Relaxed structures from a DFT study of SiClF2 adsorbed on Si-terminated tetragonal WSi2(112)

They can include metastable forms and reference structures, such as a clean host or a free molecule. Learned potentials proposed many of the starting structures, and made any amorphous part.

A slab (ClF2Si61W24), relaxed in rev-vdW-DF2 with the first 48 atoms held:
88
Lattice="12.8777 0 0 -3.2607 9.6582 0 0 0 25" pbc="T T F"
Si 3.079 3.092 6
Si 9.518 3.092 6
Si -0.154 6.311 6
Si 6.285 6.311 6
Si 3.051 9.531 6
Si 9.49 9.531 6
Si 5.51 2.3 6.67
Si 11.949 2.3 6.67
Si 2.276 5.519 6.67
Si 8.715 5.519 6.67
Si -0.957 8.739 6.67
Si 5.482 8.739 6.67
W 1.479 1.485 7.322
W 7.918 1.485 7.322
W 4.685 4.705 7.322
W 11.124 4.705 7.322
W 1.451 7.924 7.322
W 7.89 7.924 7.322
Si 3.887 0.671 7.973
Si 10.326 0.671 7.973
Si 0.654 3.89 7.973
Si 7.093 3.89 7.973
Si 3.86 7.109 7.973
Si 10.299 7.109 7.973
Si 3.085 3.098 8.643
Si 9.524 3.098 8.643
Si -0.148 6.317 8.643
Si 6.29 6.317 8.643
Si 3.057 9.537 8.643
Si 9.496 9.537 8.643
W 5.493 2.283 9.294
W 11.932 2.283 9.294
W 2.26 5.503 9.294
W 8.699 5.503 9.294
W -0.973 8.722 9.294
W 5.465 8.722 9.294
Si 1.462 1.468 9.946
Si 7.901 1.468 9.946
Si 4.668 4.688 9.946
Si 11.107 4.688 9.946
Si 1.435 7.907 9.946
Si 7.874 7.907 9.946
Si 3.893 0.676 10.616
Si 10.332 0.676 10.616
Si 0.66 3.896 10.616
Si 7.099 3.896 10.616
Si 3.866 7.115 10.616
Si 10.304 7.115 10.616
W 3.076 3.092 11.271
W 9.517 3.09 11.276
W -0.15 6.307 11.266
W 6.284 6.312 11.274
W 3.049 9.528 11.271
W 9.485 9.537 11.264
Si 5.507 2.291 11.876
Si 11.943 2.296 11.876
Si 2.272 5.514 11.878
Si 8.714 5.518 11.866
Si -0.957 8.74 11.874
Si 5.483 8.732 11.877
Si 1.45 1.465 12.762
Si 7.888 1.467 12.773
Si 4.655 4.688 12.765
Si 11.093 4.694 12.782
Si 1.426 7.905 12.76
Si 7.873 7.904 12.784
W 3.917 0.699 13.185
W 10.357 0.697 13.181
W 0.679 3.918 13.179
W 7.118 3.911 13.168
W 3.894 7.136 13.18
W 10.326 7.138 13.157
Si 3.045 3.093 13.888
Si 9.483 3.107 13.893
Si -0.191 6.308 13.885
Si 6.269 6.293 13.884
Si 3.019 9.535 13.885
Si 9.466 9.522 13.884
Si 11.94 2.396 14.379
Si 5.468 2.463 14.373
Si 2.248 5.65 14.383
Si -0.982 8.829 14.368
Si 5.432 8.887 14.38
Si 8.671 5.648 14.457
Si 8.63 5.779 16.788
F 9.996 5.255 17.44
Cl 8.382 7.74 17.374
F 7.458 4.931 17.474

A slab (ClF2Si61W24), relaxed in rev-vdW-DF2 with the first 48 atoms held:
88
Lattice="12.8777 0 0 -3.2607 9.6582 0 0 0 25" pbc="T T F"
Si 3.079 3.092 6
Si 9.518 3.092 6
Si -0.154 6.311 6
Si 6.285 6.311 6
Si 3.051 9.531 6
Si 9.49 9.531 6
Si 5.51 2.3 6.67
Si 11.949 2.3 6.67
Si 2.276 5.519 6.67
Si 8.715 5.519 6.67
Si -0.957 8.739 6.67
Si 5.482 8.739 6.67
W 1.479 1.485 7.322
W 7.918 1.485 7.322
W 4.685 4.705 7.322
W 11.124 4.705 7.322
W 1.451 7.924 7.322
W 7.89 7.924 7.322
Si 3.887 0.671 7.973
Si 10.326 0.671 7.973
Si 0.654 3.89 7.973
Si 7.093 3.89 7.973
Si 3.86 7.109 7.973
Si 10.299 7.109 7.973
Si 3.085 3.098 8.643
Si 9.524 3.098 8.643
Si -0.148 6.317 8.643
Si 6.29 6.317 8.643
Si 3.057 9.537 8.643
Si 9.496 9.537 8.643
W 5.493 2.283 9.294
W 11.932 2.283 9.294
W 2.26 5.503 9.294
W 8.699 5.503 9.294
W -0.973 8.722 9.294
W 5.465 8.722 9.294
Si 1.462 1.468 9.946
Si 7.901 1.468 9.946
Si 4.668 4.688 9.946
Si 11.107 4.688 9.946
Si 1.435 7.907 9.946
Si 7.874 7.907 9.946
Si 3.893 0.676 10.616
Si 10.332 0.676 10.616
Si 0.66 3.896 10.616
Si 7.099 3.896 10.616
Si 3.866 7.115 10.616
Si 10.304 7.115 10.616
W 3.073 3.095 11.268
W 9.518 3.09 11.272
W -0.154 6.31 11.275
W 6.281 6.309 11.272
W 3.058 9.525 11.264
W 9.489 9.529 11.277
Si 5.511 2.299 11.874
Si 11.944 2.298 11.877
Si 2.268 5.519 11.876
Si 8.704 5.517 11.876
Si -0.959 8.737 11.869
Si 5.473 8.738 11.878
Si 1.473 1.453 12.766
Si 7.902 1.453 12.764
Si 4.668 4.671 12.755
Si 11.11 4.672 12.758
Si 1.433 7.907 12.776
Si 7.874 7.892 12.764
W 3.916 0.697 13.156
W 10.358 0.701 13.179
W 0.684 3.923 13.186
W 7.121 3.921 13.185
W 3.883 7.138 13.178
W 10.321 7.136 13.171
Si 3.085 3.035 13.888
Si 9.523 3.045 13.888
Si -0.169 6.28 13.885
Si 6.287 6.266 13.89
Si 3.051 9.486 13.887
Si 9.508 9.474 13.896
Si -0.725 2.207 14.373
Si 5.657 2.224 14.362
Si 2.473 5.429 14.372
Si 8.935 5.428 14.367
Si 5.681 8.648 14.378
Si -0.763 8.642 14.46
Si -0.662 8.631 16.792
F 2.044 0.337 17.422
Cl 1.298 8.427 17.398
F -1.495 7.452 17.483

A slab (ClF2Si61W24), relaxed in rev-vdW-DF2 with the first 48 atoms held:
88
Lattice="12.8777 0 0 -3.2607 9.6582 0 0 0 25" pbc="T T F"
Si 3.079 3.092 6
Si 9.518 3.092 6
Si -0.154 6.311 6
Si 6.285 6.311 6
Si 3.051 9.531 6
Si 9.49 9.531 6
Si 5.51 2.3 6.67
Si 11.949 2.3 6.67
Si 2.276 5.519 6.67
Si 8.715 5.519 6.67
Si -0.957 8.739 6.67
Si 5.482 8.739 6.67
W 1.479 1.485 7.322
W 7.918 1.485 7.322
W 4.685 4.705 7.322
W 11.124 4.705 7.322
W 1.451 7.924 7.322
W 7.89 7.924 7.322
Si 3.887 0.671 7.973
Si 10.326 0.671 7.973
Si 0.654 3.89 7.973
Si 7.093 3.89 7.973
Si 3.86 7.109 7.973
Si 10.299 7.109 7.973
Si 3.085 3.098 8.643
Si 9.524 3.098 8.643
Si -0.148 6.317 8.643
Si 6.29 6.317 8.643
Si 3.057 9.537 8.643
Si 9.496 9.537 8.643
W 5.493 2.283 9.294
W 11.932 2.283 9.294
W 2.26 5.503 9.294
W 8.699 5.503 9.294
W -0.973 8.722 9.294
W 5.465 8.722 9.294
Si 1.462 1.468 9.946
Si 7.901 1.468 9.946
Si 4.668 4.688 9.946
Si 11.107 4.688 9.946
Si 1.435 7.907 9.946
Si 7.874 7.907 9.946
Si 3.893 0.676 10.616
Si 10.332 0.676 10.616
Si 0.66 3.896 10.616
Si 7.099 3.896 10.616
Si 3.866 7.115 10.616
Si 10.304 7.115 10.616
W 3.073 3.095 11.268
W 9.518 3.09 11.272
W -0.154 6.31 11.275
W 6.28 6.309 11.272
W 3.058 9.525 11.264
W 9.489 9.529 11.277
Si 5.511 2.299 11.874
Si 11.944 2.298 11.877
Si 2.268 5.519 11.876
Si 8.704 5.517 11.876
Si -0.959 8.737 11.869
Si 5.473 8.738 11.878
Si 1.473 1.453 12.766
Si 7.902 1.453 12.764
Si 4.668 4.671 12.755
Si 11.11 4.672 12.758
Si 1.433 7.907 12.776
Si 7.874 7.892 12.764
W 3.916 0.697 13.156
W 10.358 0.701 13.179
W 0.684 3.923 13.186
W 7.121 3.921 13.185
W 3.883 7.139 13.178
W 10.321 7.136 13.172
Si 3.085 3.034 13.888
Si 9.523 3.044 13.888
Si -0.169 6.28 13.885
Si 6.287 6.266 13.89
Si 3.051 9.486 13.887
Si 9.509 9.474 13.896
Si -0.725 2.207 14.373
Si 5.658 2.223 14.362
Si 2.473 5.429 14.372
Si 8.935 5.428 14.367
Si 5.681 8.648 14.378
Si -0.761 8.641 14.46
Si -0.653 8.63 16.792
F 2.048 0.332 17.425
Cl 1.309 8.434 17.392
F -1.478 7.446 17.485

A slab (ClF2Si61W24), relaxed in rev-vdW-DF2 with the first 48 atoms held:
88
Lattice="12.8777 0 0 -3.2607 9.6582 0 0 0 25" pbc="T T F"
Si 3.079 3.092 6
Si 9.518 3.092 6
Si -0.154 6.311 6
Si 6.285 6.311 6
Si 3.051 9.531 6
Si 9.49 9.531 6
Si 5.51 2.3 6.67
Si 11.949 2.3 6.67
Si 2.276 5.519 6.67
Si 8.715 5.519 6.67
Si -0.957 8.739 6.67
Si 5.482 8.739 6.67
W 1.479 1.485 7.322
W 7.918 1.485 7.322
W 4.685 4.705 7.322
W 11.124 4.705 7.322
W 1.451 7.924 7.322
W 7.89 7.924 7.322
Si 3.887 0.671 7.973
Si 10.326 0.671 7.973
Si 0.654 3.89 7.973
Si 7.093 3.89 7.973
Si 3.86 7.109 7.973
Si 10.299 7.109 7.973
Si 3.085 3.098 8.643
Si 9.524 3.098 8.643
Si -0.148 6.317 8.643
Si 6.29 6.317 8.643
Si 3.057 9.537 8.643
Si 9.496 9.537 8.643
W 5.493 2.283 9.294
W 11.932 2.283 9.294
W 2.26 5.503 9.294
W 8.699 5.503 9.294
W -0.973 8.722 9.294
W 5.465 8.722 9.294
Si 1.462 1.468 9.946
Si 7.901 1.468 9.946
Si 4.668 4.688 9.946
Si 11.107 4.688 9.946
Si 1.435 7.907 9.946
Si 7.874 7.907 9.946
Si 3.893 0.676 10.616
Si 10.332 0.676 10.616
Si 0.66 3.896 10.616
Si 7.099 3.896 10.616
Si 3.866 7.115 10.616
Si 10.304 7.115 10.616
W 3.073 3.094 11.269
W 9.518 3.09 11.272
W -0.154 6.311 11.275
W 6.28 6.309 11.273
W 3.057 9.525 11.264
W 9.489 9.529 11.275
Si 5.511 2.299 11.873
Si 11.943 2.298 11.876
Si 2.269 5.517 11.876
Si 8.705 5.518 11.876
Si -0.96 8.737 11.873
Si 5.473 8.739 11.878
Si 1.473 1.451 12.765
Si 7.903 1.453 12.766
Si 4.668 4.671 12.755
Si 11.111 4.671 12.757
Si 1.436 7.907 12.764
Si 7.875 7.892 12.761
W 3.916 0.696 13.16
W 10.358 0.702 13.178
W 0.684 3.923 13.186
W 7.121 3.921 13.184
W 3.882 7.139 13.179
W 10.322 7.137 13.171
Si 3.085 3.034 13.889
Si 9.525 3.042 13.89
Si -0.171 6.274 13.885
Si 6.287 6.263 13.89
Si 3.052 9.486 13.886
Si 9.508 9.469 13.895
Si -0.71 2.194 14.371
Si 5.66 2.223 14.361
Si 2.473 5.428 14.372
Si 8.944 5.421 14.366
Si 5.691 8.643 14.376
Si -0.74 8.62 14.467
Si -0.801 8.531 16.806
F 0.56 9.098 17.432
F -1.976 9.431 17.421
Cl -1.042 6.62 17.536

A slab (ClF2Si61W24), relaxed in rev-vdW-DF2 with the first 48 atoms held:
88
Lattice="12.8777 0 0 -3.2607 9.6582 0 0 0 25" pbc="T T F"
Si 3.079 3.092 6
Si 9.518 3.092 6
Si -0.154 6.311 6
Si 6.285 6.311 6
Si 3.051 9.531 6
Si 9.49 9.531 6
Si 5.51 2.3 6.67
Si 11.949 2.3 6.67
Si 2.276 5.519 6.67
Si 8.715 5.519 6.67
Si -0.957 8.739 6.67
Si 5.482 8.739 6.67
W 1.479 1.485 7.322
W 7.918 1.485 7.322
W 4.685 4.705 7.322
W 11.124 4.705 7.322
W 1.451 7.924 7.322
W 7.89 7.924 7.322
Si 3.887 0.671 7.973
Si 10.326 0.671 7.973
Si 0.654 3.89 7.973
Si 7.093 3.89 7.973
Si 3.86 7.109 7.973
Si 10.299 7.109 7.973
Si 3.085 3.098 8.643
Si 9.524 3.098 8.643
Si -0.148 6.317 8.643
Si 6.29 6.317 8.643
Si 3.057 9.537 8.643
Si 9.496 9.537 8.643
W 5.493 2.283 9.294
W 11.932 2.283 9.294
W 2.26 5.503 9.294
W 8.699 5.503 9.294
W -0.973 8.722 9.294
W 5.465 8.722 9.294
Si 1.462 1.468 9.946
Si 7.901 1.468 9.946
Si 4.668 4.688 9.946
Si 11.107 4.688 9.946
Si 1.435 7.907 9.946
Si 7.874 7.907 9.946
Si 3.893 0.676 10.616
Si 10.332 0.676 10.616
Si 0.66 3.896 10.616
Si 7.099 3.896 10.616
Si 3.866 7.115 10.616
Si 10.304 7.115 10.616
W 3.085 3.086 11.263
W 9.516 3.089 11.273
W -0.16 6.314 11.269
W 6.284 6.309 11.271
W 3.047 9.528 11.272
W 9.491 9.531 11.278
Si 5.5 2.3 11.878
Si 11.944 2.3 11.871
Si 2.278 5.518 11.874
Si 8.711 5.517 11.875
Si -0.965 8.737 11.877
Si 5.472 8.736 11.876
Si 1.465 1.469 12.765
Si 7.902 1.453 12.761
Si 4.669 4.673 12.766
Si 11.116 4.669 12.773
Si 1.435 7.89 12.752
Si 7.877 7.891 12.759
W 3.911 0.699 13.179
W 10.347 0.698 13.171
W 0.684 3.915 13.157
W 7.125 3.921 13.179
W 3.887 7.14 13.184
W 10.329 7.143 13.187
Si 3.081 3.049 13.884
Si 9.537 3.034 13.889
Si -0.149 6.251 13.891
Si 6.291 6.265 13.888
Si 3.054 9.484 13.89
Si 9.476 9.497 13.889
Si 5.716 2.206 14.377
Si 2.421 5.446 14.363
Si 8.925 5.421 14.369
Si -0.754 8.643 14.373
Si 5.698 8.65 14.369
Si -0.723 2.191 14.461
Si 12.062 2.347 16.79
F 0.655 2.298 17.423
Cl 11.215 4.136 17.372
F 11.236 1.177 17.504
